Relaxed structures: BaRa2Al3Si3H3

In BaRa2Al3Si3H3, every Al atom was replaced by Sc, Ga or In. Each began in the structure of BaRa2Al3Si3H3, and the atoms and the lattice relaxed within its symmetry.

BaRa2Al3Si3H3 (R3), relaxed in r2SCAN (VASP):
{"group": "R3", "cell": {"a": 7.528, "c": 16.211}, "sites": [["Al", "9b", 0.0019, 0.3352, 0.5087], ["Ba", "3a", 0, 0, 0.9958], ["H", "9b", 0.0072, 0.3396, 0.6148], ["Ra", "3a", 0, 0, 0.33], ["Ra", "3a", 0, 0, 0.6637], ["Si", "9b", 0.0008, 0.6687, 0.1495]]}

BaRa2Al3Si3H3 (R3), relaxed in rMS-RPBEl (VASP):
{"group": "R3", "cell": {"a": 7.558, "c": 16.221}, "sites": [["Al", "9b", 0.0016, 0.3347, 0.5085], ["Ba", "3a", 0, 0, 0.9955], ["H", "9b", 0.0064, 0.3387, 0.6157], ["Ra", "3a", 0, 0, 0.33], ["Ra", "3a", 0, 0, 0.6637], ["Si", "9b", 0.0008, 0.6685, 0.1489]]}

BaRa2Sc3Si3H3 (R3), relaxed in PBEsol (VASP) (doubtful: it relaxed to a cell whose proportions differ from the given one's by over 8%):
{"group": "R3", "cell": {"a": 8.072, "c": 14.906}, "sites": [["Ba", "3a", 0, 0, 0.9887], ["H", "9b", 0.0075, 0.3408, 0.634], ["Ra", "3a", 0, 0, 0.3218], ["Ra", "3a", 0, 0, 0.6553], ["Sc", "9b", 0.0001, 0.3321, 0.83], ["Si", "9b", 0.0001, 0.6673, 0.1502]]}

BaRa2Sc3Si3H3 (R3), relaxed in rMS-RPBEl (VASP):
{"group": "R3", "cell": {"a": 8.09, "c": 16.458}, "sites": [["Ba", "3a", 0, 0, 0.9954], ["H", "9b", 0.0072, 0.3402, 0.6255], ["Ra", "3a", 0, 0, 0.3274], ["Ra", "3a", 0, 0, 0.6607], ["Sc", "9b", 0.0024, 0.3352, 0.5035], ["Si", "9b", 0.0007, 0.6657, 0.8126]]}

BaRa2Ga3Si3H3 (R3), relaxed in PBEsol (VASP):
{"group": "R3", "cell": {"a": 7.412, "c": 15.755}, "sites": [["Ba", "3a", 0, 0, 0.9946], ["Ga", "9b", 0.0022, 0.3352, 0.5079], ["H", "9b", 0.0071, 0.3395, 0.6179], ["Ra", "3a", 0, 0, 0.3291], ["Ra", "3a", 0, 0, 0.663], ["Si", "9b", 0.0009, 0.6691, 0.1481]]}

BaRa2Ga3Si3H3 (R3), relaxed in rMS-RPBEl (VASP):
{"group": "R3", "cell": {"a": 7.5, "c": 16.255}, "sites": [["Ba", "3a", 0, 0, 0.994], ["Ga", "9b", 0.0034, 0.3336, 0.5096], ["H", "9b", 0.0065, 0.3382, 0.617], ["Ra", "3a", 0, 0, 0.3287], ["Ra", "3a", 0, 0, 0.6635], ["Si", "9b", 0.0003, 0.6697, 0.1475]]}

BaRa2In3Si3H3 (R3), relaxed in PBEsol (VASP):
{"group": "R3", "cell": {"a": 7.796, "c": 15.934}, "sites": [["Ba", "3a", 0, 0, 0.9958], ["H", "9b", 0.0076, 0.3402, 0.6284], ["In", "9b", 0.0029, 0.3358, 0.5056], ["Ra", "3a", 0, 0, 0.3284], ["Ra", "3a", 0, 0, 0.6623], ["Si", "9b", 0.0011, 0.665, 0.8067]]}

BaRa2In3Si3H3 (R3), relaxed in rMS-RPBEl (VASP):
{"group": "R3", "cell": {"a": 7.888, "c": 16.511}, "sites": [["Ba", "3a", 0, 0, 0.9966], ["H", "9b", 0.0066, 0.3392, 0.626], ["In", "9b", 0.0005, 0.3314, 0.8397], ["Ra", "3a", 0, 0, 0.3298], ["Ra", "3a", 0, 0, 0.6632], ["Si", "9b", 0.0005, 0.6651, 0.8073]]}

BaRa2Ga3Si3H3 (R3), held on the lattice of BaRa2Al3Si3H3, relaxed in r2SCAN (VASP):
{"group": "R3", "cell": {"a": 7.526, "c": 16.211}, "sites": [["Ba", "3a", 0, 0, 0.9945], ["Ga", "9b", 0.0022, 0.3353, 0.5095], ["H", "9b", 0.007, 0.3393, 0.6161], ["Ra", "3a", 0, 0, 0.3294], ["Ra", "3a", 0, 0, 0.6633], ["Si", "9b", 0.001, 0.6691, 0.1482]]}

BaRa2Ga3Si3H3 (R3), held on the lattice of BaRa2Al3Si3H3, relaxed in PBEsol (VASP):
{"group": "R3", "cell": {"a": 7.494, "c": 15.723}, "sites": [["Ba", "3a", 0, 0, 0.9945], ["Ga", "9b", 0.0022, 0.3352, 0.508], ["H", "9b", 0.0071, 0.3394, 0.6183], ["Ra", "3a", 0, 0, 0.3289], ["Ra", "3a", 0, 0, 0.6628], ["Si", "9b", 0.001, 0.6691, 0.1478]]}

BaRa2Ga3Si3H3 (R3), held on the lattice of BaRa2Al3Si3H3, relaxed in rMS-RPBEl (VASP):
{"group": "R3", "cell": {"a": 7.559, "c": 16.218}, "sites": [["Ba", "3a", 0, 0, 0.9942], ["Ga", "9b", 0.0031, 0.3344, 0.5095], ["H", "9b", 0.0065, 0.3383, 0.6171], ["Ra", "3a", 0, 0, 0.3289], ["Ra", "3a", 0, 0, 0.6634], ["Si", "9b", 0.0007, 0.6694, 0.1474]]}
